Relaxed structures from a DFT study of CHNH adsorbed on N/Ti-terminated TiN(100)

They can include metastable forms and reference structures, such as a clean host or a free molecule. Learned potentials proposed many of the starting structures, and made any amorphous part.

A slab (CH2N49Ti48), relaxed in rev-vdW-DF2 with the first 48 atoms held:
100
Lattice="10.7848 0 0 -4.148 9.9552 0 0 0 22.5" pbc="T T F"
N 0.01 0 6
Ti 2.084 0.415 6
N 4.158 0.83 6
Ti 6.232 1.244 6
N 8.306 1.659 6
Ti -0.405 2.074 6
N 1.669 2.489 6
Ti 3.743 2.904 6
N 5.817 3.318 6
Ti 7.891 3.733 6
N -0.82 4.148 6
Ti 1.254 4.563 6
N 3.328 4.978 6
Ti 5.402 5.392 6
N 7.476 5.807 6
Ti -1.234 6.222 6
N 0.84 6.637 6
Ti 2.914 7.052 6
N 4.988 7.466 6
Ti 7.062 7.881 6
N -1.649 8.296 6
Ti 0.425 8.711 6
N 2.499 9.126 6
Ti 4.573 9.54 6
Ti 0.01 0 8.115
N 2.084 0.415 8.115
Ti 4.158 0.83 8.115
N 6.232 1.244 8.115
Ti 8.306 1.659 8.115
N -0.405 2.074 8.115
Ti 1.669 2.489 8.115
N 3.743 2.904 8.115
Ti 5.817 3.318 8.115
N 7.891 3.733 8.115
Ti -0.82 4.148 8.115
N 1.254 4.563 8.115
Ti 3.328 4.978 8.115
N 5.402 5.392 8.115
Ti 7.476 5.807 8.115
N -1.234 6.222 8.115
Ti 0.84 6.637 8.115
N 2.914 7.052 8.115
Ti 4.988 7.466 8.115
N 7.062 7.881 8.115
Ti -1.649 8.296 8.115
N 0.425 8.711 8.115
Ti 2.499 9.126 8.115
N 4.573 9.54 8.115
N 0.014 -0.001 10.245
Ti 2.105 0.393 10.226
Ti 6.21 1.24 10.233
N 8.3 1.657 10.242
Ti -0.404 2.072 10.22
N 1.671 2.484 10.242
Ti 3.748 2.881 10.233
Ti 7.891 3.732 10.222
N -0.82 4.154 10.242
Ti 1.254 4.565 10.213
N 3.329 4.972 10.242
Ti 5.401 5.392 10.222
Ti -1.239 6.248 10.231
N 0.838 6.641 10.245
Ti 2.912 7.051 10.22
N 4.993 7.468 10.242
Ti 7.087 7.887 10.231
Ti 0.397 8.722 10.226
N 2.494 9.125 10.242
Ti 4.574 9.541 10.213
N 4.157 0.828 10.258
N 5.817 3.317 10.25
N 7.477 5.808 10.251
N -1.648 8.297 10.253
Ti 0.004 0 12.233
Ti 8.306 1.657 12.234
Ti 1.668 2.492 12.229
Ti 5.816 3.316 12.245
Ti -0.819 4.146 12.233
Ti 3.327 4.977 12.234
Ti 7.48 5.812 12.246
Ti 0.842 6.631 12.233
Ti 4.986 7.466 12.233
Ti 2.502 9.126 12.229
N 2.05 0.441 12.287
N 0.462 8.69 12.287
Ti 4.156 0.827 12.387
N 6.239 1.243 12.401
N -0.407 2.075 12.385
N 3.739 2.909 12.401
N 7.891 3.734 12.387
N 1.253 4.563 12.38
N 5.403 5.392 12.387
N -1.232 6.216 12.399
N 2.916 7.05 12.385
N 7.056 7.881 12.399
Ti -1.642 8.306 12.424
N 4.573 9.54 12.38
N 3.721 0.175 14.449
C -1.149 9.045 14.475
H 3.993 0.583 15.355
H -1.407 8.658 15.487

A slab (CH2N49Ti48), relaxed in rev-vdW-DF2 with the first 48 atoms held:
100
Lattice="10.7848 0 0 -4.148 9.9552 0 0 0 22.5" pbc="T T F"
N 0.01 0 6
Ti 2.084 0.415 6
N 4.158 0.83 6
Ti 6.232 1.244 6
N 8.306 1.659 6
Ti -0.405 2.074 6
N 1.669 2.489 6
Ti 3.743 2.904 6
N 5.817 3.318 6
Ti 7.891 3.733 6
N -0.82 4.148 6
Ti 1.254 4.563 6
N 3.328 4.978 6
Ti 5.402 5.392 6
N 7.476 5.807 6
Ti -1.234 6.222 6
N 0.84 6.637 6
Ti 2.914 7.052 6
N 4.988 7.466 6
Ti 7.062 7.881 6
N -1.649 8.296 6
Ti 0.425 8.711 6
N 2.499 9.126 6
Ti 4.573 9.54 6
Ti 0.01 0 8.115
N 2.084 0.415 8.115
Ti 4.158 0.83 8.115
N 6.232 1.244 8.115
Ti 8.306 1.659 8.115
N -0.405 2.074 8.115
Ti 1.669 2.489 8.115
N 3.743 2.904 8.115
Ti 5.817 3.318 8.115
N 7.891 3.733 8.115
Ti -0.82 4.148 8.115
N 1.254 4.563 8.115
Ti 3.328 4.978 8.115
N 5.402 5.392 8.115
Ti 7.476 5.807 8.115
N -1.234 6.222 8.115
Ti 0.84 6.637 8.115
N 2.914 7.052 8.115
Ti 4.988 7.466 8.115
N 7.062 7.881 8.115
Ti -1.649 8.296 8.115
N 0.425 8.711 8.115
Ti 2.499 9.126 8.115
N 4.573 9.54 8.115
N 0.009 -0.001 10.248
Ti 2.075 0.409 10.218
N 4.161 0.831 10.239
Ti 6.265 1.244 10.23
Ti -0.431 2.064 10.237
N 1.667 2.487 10.237
Ti 3.745 2.903 10.205
N 5.815 3.32 10.241
Ti 7.891 3.721 10.215
N -0.818 4.151 10.237
Ti 1.258 4.564 10.204
N 3.328 4.973 10.234
Ti 5.399 5.399 10.22
N 7.478 5.808 10.235
Ti -1.234 6.224 10.207
N 0.838 6.634 10.236
Ti 2.916 7.055 10.227
N 4.988 7.471 10.234
Ti 7.053 7.892 10.22
N -1.647 8.294 10.236
Ti 0.431 8.709 10.22
N 2.498 9.126 10.247
Ti 4.571 9.549 10.228
N 8.305 1.657 10.265
Ti 0.128 0.006 12.245
Ti 4.142 0.841 12.227
Ti 1.673 2.501 12.225
Ti 5.783 3.328 12.231
Ti -0.793 4.165 12.226
Ti 3.313 4.966 12.226
Ti 7.496 5.803 12.226
Ti 0.833 6.616 12.228
Ti 5.006 7.355 12.218
Ti -1.63 8.281 12.23
Ti 2.387 9.081 12.245
Ti 8.279 1.837 12.342
N 2.089 0.416 12.39
N 6.219 1.238 12.357
N -0.392 2.075 12.366
N 3.741 2.902 12.379
N 7.888 3.765 12.409
N 1.254 4.561 12.381
N 5.402 5.377 12.39
N -1.231 6.223 12.379
N 2.916 7.045 12.4
N 7.059 7.878 12.392
N 0.42 8.707 12.388
N 4.584 9.462 12.629
C 4.5 9.762 13.973
N 8.417 1.061 14.323
H 4.631 8.961 14.727
H 8.363 1.251 15.323
